Hexagonal TaNi6Cu from first principles

This crystal was derived from TaNi6Zn (P-6m2; itself a constructed crystal) by replacing Zn by Cu.

r2SCAN: meta-GGA DFT (our DFT code), gave the structure
PBEsol: plane-wave DFT (our DFT code), relaxed for itself

Computing times, on virtual CPUs of a shared AMD EPYC server
Method | k-points | One run
r2SCAN (our DFT code) | 8×8×9 | 60 s on 1 CPU
PBEsol (our DFT code) | 8×8×9 | 45 s on 1 CPU
r2SCAN+rVV10 (our DFT code) | 8×8×9 | 38 s on 1 CPU
SCAN+rVV10 (VASP) | 8×8×9 | not given
HSE06 (our DFT code) | 7×7×7 | 49 s on 6 CPUs
HISS (our DFT code) | 7×7×7 | 47 s on 6 CPUs
One run is the wall time to compute the 8-atom cell from scratch, at fixed geometry with those k-points, plus any analysis of its bands, orbitals and charges, which differs between methods.

The properties listed below are for a state with no moment on Ni. The resistivity is only the part that phonons cause in a perfect, ordered crystal, by the Boltzmann equation with harmonic phonons and no thermal expansion. In tests, half of 74 compounds measured 1.1 to 2 times r2SCAN's value, or 1.2 to 2.1 times PBEsol's, in part from their defects. A quarter measured more, carbides often several times as much, and a few about a third less than was computed. Spin-orbit coupling is left out, and can matter with Ta: in tests with Ta, W, Re, Ir and Pt, leaving it out put the resistivity 4 to 36% low. The mean over directions is the inverse of the mean conductivity, and is near a polycrystal's value.

The crystal is hexagonal, P-6m2 (No. 187), with a = 5.082 Å, c = 4.065 Å. Its sites are Ni 3j (0.1663, 0.3326, 0), 3k (0.0120, 0.5060, 1/2); Cu 1b (0, 0, 1/2); Ta 1e (2/3, 1/3, 0).

Property | r2SCAN | PBEsol
Formation energy (eV/atom) | −0.099 | −0.154
Volume per atom (Å³) | 11.36 | 11.27
Resistivity from phonons at 300 K (mean over directions), in μΩ cm | 26.0 | 25.3
Bulk modulus (GPa) | n/a | 228

It has no band gap in r2SCAN, and the states at the Fermi level are mainly Ni d. It has none in HSE06 or HISS either.

At 0 K, r2SCAN finds no imaginary vibration in a supercell of 96 atoms.